Relaxed structures: R-3c Cr2O3(0001) on F-43m InP(111)A

3 cells of Cr2O3(0001) on 4 of InP(111)A, with [1-100] along [10-1]; the film is strained by −2.8% and −2.8% in the plane and +2.0% along its normal. The learned potential PET-MAD placed the film on the substrate, for up to three pairs of terminations. DFT then relaxed up to 6 Å on each side of the interface, with the rest of the substrate held and the rest of the film rigid, and the same atoms of each slab alone.

The interface (48 Cr, 28 In, 72 O and 28 P atoms), relaxed in r2SCAN+rVV10:
176
Lattice="8.3241 0 0 4.162 7.2089 0 0 0 56" pbc="T T F"
P 4.209 2.432 7.297
P 8.28 2.431 7.294
P 6.242 5.951 7.294
In 0.385 0.223 8.395
In 3.786 0.215 8.387
In 2.081 3.165 8.394
In 6.245 3.604 8.37
P 6.245 3.603 10.931
P 10.407 3.626 10.904
P 8.344 7.197 10.903
P 12.468 7.197 10.905
In 2.082 1.201 11.77
In 6.243 1.217 11.755
In 4.178 4.798 11.754
In 8.311 4.798 11.754
P 2.081 1.202 14.31
P 6.243 1.202 14.31
P 4.162 4.806 14.31
P 8.324 4.806 14.31
In 4.162 2.403 15.16
In 8.324 2.403 15.16
In 6.243 6.007 15.16
In 10.405 6.007 15.16
P 4.162 2.403 17.709
P 8.324 2.403 17.709
P 6.243 6.007 17.709
P 10.405 6.007 17.709
In 0 0 18.558
In 4.162 0 18.558
In 2.081 3.604 18.558
In 6.243 3.604 18.558
P 0 0 21.107
P 4.162 0 21.107
P 2.081 3.604 21.107
P 6.243 3.604 21.107
In 2.081 1.202 21.957
In 6.243 1.202 21.957
In 4.162 4.806 21.957
In 8.324 4.806 21.957
P 2.081 1.202 24.505
P 6.243 1.202 24.505
P 4.162 4.806 24.505
P 8.324 4.806 24.505
In 4.162 2.403 25.353
In 8.315 2.416 25.366
In 6.259 6.008 25.373
In 10.397 5.992 25.369
P 4.17 2.396 27.89
P 8.169 2.477 27.926
P 10.425 5.83 27.928
P 6.384 6.123 27.936
In 8.317 0.005 28.428
In 4.364 0.048 28.914
In 2.036 3.405 28.9
In 6.103 3.75 28.891
P 8.328 0.009 31.05
Cr 5.292 0.454 31.535
Cr 1.91 2.414 31.533
Cr 5.3 4.363 31.529
O 1.27 0.592 31.741
O 7.19 0.809 31.749
O 4.041 5.829 31.739
O 3.599 1.075 32.027
O 5.609 2.586 32.026
O 3.295 3.571 32.026
O 8.559 3.183 32.153
O 6.803 5.43 32.153
O 9.627 5.828 32.154
Cr 11.103 5.051 33.05
Cr 6.737 7.096 33.05
Cr 7.148 2.294 33.051
Cr 8.329 4.814 33.161
Cr 4.168 2.411 33.355
O 2.726 1.512 34.416
O 5.666 1.612 34.416
O 6.976 3.857 34.362
O 4.11 4.109 34.416
O 9.836 4.121 34.361
O 8.177 6.465 34.361
O 8.285 1.639 34.53
O 5.602 6.439 34.53
O 11.101 6.363 34.53
Cr 0.005 0.008 35.419
Cr 5.448 0.004 35.408
Cr 9.767 2.506 35.408
Cr 5.612 4.724 35.408
Cr 6.92 2.48 35.719
Cr 11.055 4.761 35.718
Cr 7.013 7.201 35.719
O 4.262 0.755 36.776
O 6.848 0.754 36.777
O 1.391 0.918 36.776
O 2.686 3.157 36.777
O 8.424 3.158 36.776
O 5.553 3.321 36.776
O 4.262 5.561 36.776
O 6.848 5.56 36.777
O 9.715 5.724 36.776
Cr 0.005 0.009 37.769
Cr 4.168 2.412 37.769
Cr 8.33 4.814 37.769
Cr 5.555 0.009 38.102
Cr 1.393 2.412 38.102
Cr 5.555 4.815 38.102
O 8.331 1.502 39.094
O 2.875 1.666 39.094
O 5.459 1.664 39.094
O 4.169 3.904 39.094
O 7.037 4.069 39.094
O 9.622 4.067 39.094
O 8.331 6.307 39.094
O 5.46 6.47 39.094
O 11.199 6.471 39.094
Cr 2.78 0.008 40.084
Cr 6.942 2.411 40.084
Cr 2.78 4.814 40.084
Cr 0.005 0.008 40.421
Cr 4.167 2.411 40.421
Cr 8.329 4.814 40.421
O 1.488 0.755 41.41
O 4.073 0.754 41.411
O 6.941 0.918 41.409
O 5.65 3.158 41.41
O 8.235 3.157 41.411
O 2.779 3.321 41.409
O 4.073 5.56 41.411
O 9.812 5.561 41.41
O 6.941 5.724 41.409
Cr 5.555 0.009 42.402
Cr 1.393 2.412 42.402
Cr 5.555 4.814 42.402
Cr 2.781 0.009 42.736
Cr 6.943 2.412 42.736
Cr 2.781 4.815 42.736
O 5.556 1.502 43.727
O 2.685 1.664 43.727
O 8.424 1.666 43.727
O 9.718 3.904 43.727
O 4.262 4.069 43.727
O 6.847 4.067 43.727
O 5.556 6.307 43.727
O 8.424 6.471 43.727
O 11.009 6.47 43.727
Cr 0.005 0.008 44.616
Cr 4.167 2.411 44.616
Cr 8.329 4.814 44.616
Cr 5.554 0.008 45.151
Cr 1.392 2.411 45.151
Cr 5.554 4.814 45.151
O 1.303 0.746 46.041
O 7.043 0.763 46.039
O 4.157 0.92 46.039
O 5.465 3.149 46.041
O 2.881 3.166 46.039
O 8.319 3.323 46.039
O 7.043 5.569 46.039
O 9.627 5.552 46.041
O 4.157 5.726 46.039
Cr 2.78 0.009 47.069
Cr 6.942 2.412 47.069
Cr 2.78 4.815 47.069
Cr 0.006 0.01 47.388
Cr 4.168 2.413 47.388
Cr 8.33 4.816 47.388
O 2.867 1.492 48.357
O 8.184 1.597 48.357
O 5.616 1.745 48.356
O 7.029 3.895 48.357
O 4.021 4 48.357
O 9.778 4.148 48.356
O 11.191 6.298 48.357
O 8.184 6.403 48.357
O 5.616 6.551 48.356
Cr 5.556 0.008 48.579
Cr 1.394 2.411 48.579
Cr 5.556 4.814 48.579

The strained slab of R-3c Cr2O3(0001) alone (48 Cr and 72 O atoms), relaxed in r2SCAN+rVV10:
120
Lattice="8.3241 0 0 4.162 7.2089 0 0 0 30.24" pbc="T T F"
Cr 5.556 0.004 6.451
Cr 1.394 2.407 6.451
Cr 5.556 4.81 6.452
O 1.352 0.715 6.985
O 7.042 0.813 6.985
O 4.112 0.886 6.985
O 5.514 3.118 6.985
O 2.88 3.216 6.985
O 8.274 3.289 6.985
O 9.676 5.521 6.985
O 7.042 5.619 6.985
O 4.112 5.692 6.985
Cr 2.782 0.004 8.048
Cr 6.944 2.407 8.048
Cr 2.782 4.81 8.048
Cr 0.007 0.004 8.23
Cr 4.169 2.407 8.23
Cr 8.331 4.81 8.23
O 2.794 1.522 9.317
O 8.251 1.637 9.317
O 5.623 1.66 9.317
O 6.956 3.925 9.317
O 4.089 4.04 9.317
O 9.785 4.063 9.317
O 11.118 6.328 9.317
O 8.251 6.443 9.317
O 5.623 6.466 9.317
Cr 5.556 0.005 10.317
Cr 1.394 2.408 10.317
Cr 5.556 4.811 10.317
Cr 2.782 0.005 10.644
Cr 6.944 2.408 10.644
Cr 2.782 4.811 10.644
O 4.264 0.752 11.644
O 6.849 0.751 11.645
O 1.393 0.915 11.644
O 2.687 3.154 11.645
O 8.426 3.155 11.644
O 5.555 3.318 11.644
O 4.264 5.558 11.644
O 6.849 5.557 11.645
O 9.717 5.721 11.644
Cr 0.007 0.006 12.637
Cr 4.169 2.409 12.637
Cr 8.331 4.812 12.637
Cr 5.557 0.006 12.97
Cr 1.395 2.409 12.97
Cr 5.557 4.812 12.97
O 8.333 1.499 13.962
O 2.876 1.663 13.962
O 5.461 1.661 13.962
O 4.171 3.902 13.962
O 7.038 4.066 13.962
O 9.623 4.064 13.962
O 8.333 6.305 13.962
O 5.461 6.467 13.962
O 11.2 6.469 13.962
Cr 2.782 0.005 14.952
Cr 6.944 2.408 14.952
Cr 2.782 4.811 14.952
Cr 0.007 0.006 15.289
Cr 4.169 2.409 15.289
Cr 8.331 4.811 15.289
O 1.489 0.752 16.278
O 4.075 0.751 16.279
O 6.942 0.915 16.277
O 5.651 3.155 16.278
O 8.237 3.154 16.279
O 2.78 3.318 16.277
O 4.075 5.557 16.279
O 9.813 5.558 16.278
O 6.942 5.721 16.277
Cr 5.557 0.006 17.27
Cr 1.395 2.409 17.27
Cr 5.557 4.812 17.27
Cr 2.783 0.006 17.604
Cr 6.945 2.409 17.604
Cr 2.783 4.812 17.604
O 5.558 1.499 18.595
O 2.687 1.661 18.595
O 8.426 1.663 18.595
O 9.72 3.902 18.595
O 4.264 4.066 18.595
O 6.849 4.064 18.595
O 5.558 6.305 18.595
O 8.426 6.469 18.595
O 11.011 6.467 18.595
Cr 0.006 0.005 19.484
Cr 4.169 2.408 19.484
Cr 8.331 4.811 19.484
Cr 5.556 0.006 20.019
Cr 1.394 2.409 20.019
Cr 5.556 4.811 20.019
O 1.304 0.743 20.909
O 7.045 0.76 20.907
O 4.159 0.917 20.907
O 5.466 3.146 20.909
O 2.883 3.163 20.907
O 8.32 3.32 20.907
O 9.628 5.549 20.909
O 7.045 5.566 20.907
O 4.159 5.723 20.907
Cr 2.782 0.006 21.937
Cr 6.944 2.409 21.937
Cr 2.782 4.812 21.937
Cr 0.008 0.007 22.256
Cr 4.17 2.41 22.256
Cr 8.332 4.813 22.256
O 2.869 1.489 23.225
O 8.185 1.595 23.225
O 5.617 1.742 23.224
O 7.031 3.892 23.225
O 4.023 3.998 23.225
O 9.779 4.145 23.224
O 11.193 6.295 23.225
O 8.185 6.401 23.225
O 5.617 6.548 23.224
Cr 5.558 0.005 23.447
Cr 1.395 2.408 23.447
Cr 5.558 4.811 23.447

The interface (48 Cr, 28 In, 72 O and 28 P atoms), relaxed in r2SCAN+rVV10:
176
Lattice="8.3241 0 0 4.162 7.2089 0 0 0 56" pbc="T T F"
In 2.091 1.188 7.573
P 10.403 6.006 8.652
P 4.054 2.339 8.868
P 8.445 2.329 8.86
P 6.247 6.134 8.872
In 6.249 3.601 9.384
In 10.407 3.769 9.795
In 8.472 7.128 9.799
In 12.339 7.119 9.795
P 6.243 3.603 12.079
P 2.084 3.61 12.325
P 4.159 7.205 12.323
P 8.328 7.207 12.325
In 2.081 1.202 13.093
In 6.243 1.202 13.093
In 4.162 4.806 13.093
In 8.324 4.806 13.093
P 2.081 1.202 15.641
P 6.243 1.202 15.641
P 4.162 4.806 15.641
P 8.324 4.806 15.641
In 4.162 2.403 16.491
In 8.324 2.403 16.491
In 6.243 6.007 16.491
In 10.405 6.007 16.491
P 4.162 2.403 19.04
P 8.324 2.403 19.04
P 6.243 6.007 19.04
P 10.405 6.007 19.04
In 0 0 19.889
In 4.162 0 19.889
In 2.081 3.604 19.889
In 6.243 3.604 19.889
P 0 0 22.438
P 4.162 0 22.438
P 2.081 3.604 22.438
P 6.243 3.604 22.438
In 2.081 1.202 23.288
In 6.243 1.202 23.288
In 4.162 4.806 23.288
In 8.324 4.806 23.288
P 2.047 1.154 25.817
P 6.266 1.188 25.817
P 4.135 4.82 25.815
P 8.315 4.79 25.898
In 4.146 2.386 26.495
In 10.405 6.021 26.749
In 8.329 2.363 26.756
In 6.199 5.981 26.753
P 4.132 2.373 29.054
P 8.35 2.105 29.305
P 5.951 6.047 29.302
P 10.592 6.169 29.299
In 6.424 3.618 29.867
In 10.213 3.743 29.869
In 8.235 6.953 29.856
Cr 12.45 7.165 30.906
Cr 4.118 2.353 31.344
O 4.079 0.627 31.98
O 1.363 0.739 31.984
O 6.898 0.772 31.981
O 5.631 3.181 31.982
O 2.646 3.252 31.983
O 4.098 5.551 31.98
O 8.219 3.135 32.096
O 9.711 5.512 32.09
O 6.905 5.615 32.096
Cr 1.324 2.283 33.031
Cr 5.451 4.807 33.031
Cr 8.279 4.755 33.016
Cr 9.739 7.176 33.028
Cr 6.907 2.253 33.196
Cr 2.808 4.82 33.195
Cr 6.801 7.193 33.196
O 5.509 1.459 34.343
O 2.648 1.591 34.344
O 9.658 3.91 34.305
O 4.191 4.003 34.343
O 6.856 3.984 34.305
O 8.323 6.37 34.304
O 8.355 1.592 34.358
O 5.502 6.27 34.359
O 10.979 6.402 34.358
Cr 4.116 2.351 35.339
Cr 12.44 7.157 35.345
Cr 8.278 4.754 35.448
Cr 9.666 2.341 35.659
Cr 5.494 4.757 35.658
Cr 9.672 7.162 35.658
O 1.246 0.693 36.683
O 6.985 0.694 36.682
O 4.114 0.857 36.682
O 2.823 3.097 36.682
O 5.408 3.096 36.683
O 8.276 3.26 36.682
O 6.985 5.5 36.682
O 9.57 5.499 36.683
O 4.114 5.663 36.682
Cr 6.89 2.351 37.675
Cr 11.052 4.754 37.675
Cr 6.89 7.157 37.675
Cr 4.116 2.351 38.008
Cr 8.278 4.754 38.008
Cr 12.44 7.157 38.008
O 2.729 1.441 39
O 5.597 1.605 39
O 8.182 1.603 39
O 6.891 3.844 39
O 4.02 4.006 39
O 9.759 4.008 39
O 11.053 6.247 39
O 5.597 6.411 39
O 8.182 6.409 39
Cr 9.664 2.35 39.99
Cr 5.502 4.753 39.99
Cr 9.664 7.156 39.99
Cr 6.89 2.35 40.327
Cr 11.052 4.753 40.327
Cr 6.89 7.156 40.327
O 4.21 0.694 41.316
O 6.795 0.693 41.316
O 1.339 0.857 41.315
O 2.634 3.096 41.316
O 8.372 3.097 41.316
O 5.501 3.26 41.315
O 4.21 5.5 41.316
O 6.795 5.499 41.316
O 9.663 5.663 41.315
Cr 4.115 2.351 42.308
Cr 8.277 4.754 42.308
Cr 12.44 7.157 42.308
Cr 9.665 2.351 42.641
Cr 5.503 4.754 42.641
Cr 9.665 7.157 42.641
O 8.279 1.441 43.633
O 2.822 1.605 43.633
O 5.407 1.603 43.633
O 4.117 3.844 43.633
O 6.984 4.008 43.633
O 9.569 4.006 43.633
O 8.279 6.247 43.633
O 5.407 6.409 43.633
O 11.147 6.411 43.633
Cr 6.889 2.35 44.522
Cr 11.051 4.753 44.522
Cr 6.889 7.156 44.522
Cr 4.115 2.351 45.057
Cr 8.277 4.753 45.057
Cr 12.439 7.157 45.057
O 1.442 0.702 45.945
O 4.025 0.685 45.947
O 6.879 0.859 45.945
O 5.604 3.105 45.945
O 8.187 3.088 45.947
O 2.717 3.262 45.945
O 4.025 5.491 45.947
O 9.766 5.508 45.945
O 6.879 5.665 45.945
Cr 9.665 2.351 46.975
Cr 5.503 4.754 46.975
Cr 9.665 7.157 46.975
Cr 6.891 2.352 47.294
Cr 11.053 4.755 47.294
Cr 6.891 7.158 47.294
O 5.59 1.431 48.263
O 2.582 1.537 48.263
O 8.338 1.684 48.262
O 9.752 3.834 48.263
O 6.744 3.94 48.263
O 4.176 4.087 48.262
O 5.59 6.237 48.263
O 10.906 6.343 48.263
O 8.338 6.49 48.262
Cr 4.116 2.35 48.485
Cr 8.278 4.753 48.485
Cr 12.44 7.156 48.485
